Relaxed crystal structures

K2Mo3As3 (P-6m2), relaxed in r2SCAN+rVV10:
{"group": "P-6m2", "cell": {"a": 10.085, "c": 4.424}, "sites": [["K", "1a", 0, 0, 0], ["K", "3k", 0.2054, 0.7946, 0.5], ["Mo", "3j", 0.7604, 0.2396, 0], ["Mo", "3k", 0.5777, 0.4223, 0.5], ["As", "3j", 0.4931, 0.5069, 0], ["As", "3k", 0.8416, 0.1584, 0.5]]}

Rb2Mo3As3 (P-6m2), relaxed in r2SCAN+rVV10:
{"group": "P-6m2", "cell": {"a": 10.401, "c": 4.433}, "sites": [["Rb", "1a", 0, 0, 0], ["Rb", "3k", 0.2054, 0.7946, 0.5], ["Mo", "3j", 0.7578, 0.2422, 0], ["Mo", "3k", 0.5804, 0.4196, 0.5], ["As", "3j", 0.4988, 0.5012, 0], ["As", "3k", 0.8363, 0.1637, 0.5]]}

Ba2Mo3As3 (P-6m2), relaxed in r2SCAN+rVV10:
{"group": "P-6m2", "cell": {"a": 9.918, "c": 4.496}, "sites": [["Ba", "1a", 0, 0, 0], ["Ba", "3k", 0.2056, 0.7944, 0.5], ["Mo", "3j", 0.7577, 0.2423, 0], ["Mo", "3k", 0.5778, 0.4222, 0.5], ["As", "3j", 0.4871, 0.5129, 0], ["As", "3k", 0.8482, 0.1518, 0.5]]}

Cs2Mo3S3 (P-6m2), relaxed in r2SCAN+rVV10:
{"group": "P-6m2", "cell": {"a": 10.219, "c": 4.432}, "sites": [["Cs", "1a", 0, 0, 0], ["Cs", "3k", 0.2058, 0.7942, 0.5], ["Mo", "3j", 0.7532, 0.2468, 0], ["Mo", "3k", 0.5808, 0.4192, 0.5], ["S", "3j", 0.5012, 0.4988, 0], ["S", "3k", 0.8331, 0.1669, 0.5]]}

Ba2Mo3Sb3 (P-6m2), relaxed in r2SCAN+rVV10:
{"group": "P-6m2", "cell": {"a": 10.544, "c": 4.617}, "sites": [["Ba", "1a", 0, 0, 0], ["Ba", "3k", 0.206, 0.794, 0.5], ["Mo", "3j", 0.7513, 0.2487, 0], ["Mo", "3k", 0.5833, 0.4167, 0.5], ["Sb", "3j", 0.4861, 0.5139, 0], ["Sb", "3k", 0.8494, 0.1506, 0.5]]}

K2Mo3S3 (P-6m2), relaxed in r2SCAN+rVV10:
{"group": "P-6m2", "cell": {"a": 9.586, "c": 4.409}, "sites": [["K", "1a", 0, 0, 0], ["K", "3k", 0.2052, 0.7948, 0.5], ["Mo", "3j", 0.7585, 0.2415, 0], ["Mo", "3k", 0.5754, 0.4246, 0.5], ["S", "3j", 0.4886, 0.5114, 0], ["S", "3k", 0.8449, 0.1551, 0.5]]}

Cs2Mo3Te3 (P-6m2), relaxed in r2SCAN+rVV10:
{"group": "P-6m2", "cell": {"a": 11.313, "c": 4.592}, "sites": [["Cs", "1a", 0, 0, 0], ["Cs", "3k", 0.2063, 0.7937, 0.5], ["Mo", "3j", 0.7447, 0.2553, 0], ["Mo", "3k", 0.5887, 0.4113, 0.5], ["Te", "3j", 0.4985, 0.5015, 0], ["Te", "3k", 0.8366, 0.1634, 0.5]]}

Cs2Mo3Te3 (P-6m2), relaxed in PBEsol:
{"group": "P-6m2", "cell": {"a": 11.218, "c": 4.564}, "sites": [["Cs", "1a", 0, 0, 0], ["Cs", "3k", 0.2057, 0.7943, 0.5], ["Mo", "3j", 0.7456, 0.2544, 0], ["Mo", "3k", 0.5879, 0.4121, 0.5], ["Te", "3j", 0.4988, 0.5012, 0], ["Te", "3k", 0.8358, 0.1642, 0.5]]}

Ra2Mo3As3 (P-6m2), relaxed in r2SCAN+rVV10:
{"group": "P-6m2", "cell": {"a": 10.124, "c": 4.518}, "sites": [["Ra", "1a", 0, 0, 0], ["Ra", "3k", 0.2054, 0.7946, 0.5], ["Mo", "3j", 0.7557, 0.2443, 0], ["Mo", "3k", 0.5796, 0.4204, 0.5], ["As", "3j", 0.4911, 0.5089, 0], ["As", "3k", 0.8445, 0.1555, 0.5]]}

Cs2Mo3P3 (P-6m2), relaxed in r2SCAN+rVV10:
{"group": "P-6m2", "cell": {"a": 10.497, "c": 4.386}, "sites": [["Cs", "1a", 0, 0, 0], ["Cs", "3k", 0.2041, 0.7959, 0.5], ["Mo", "3j", 0.759, 0.241, 0], ["Mo", "3k", 0.5807, 0.4193, 0.5], ["P", "3j", 0.5083, 0.4917, 0], ["P", "3k", 0.8273, 0.1727, 0.5]]}
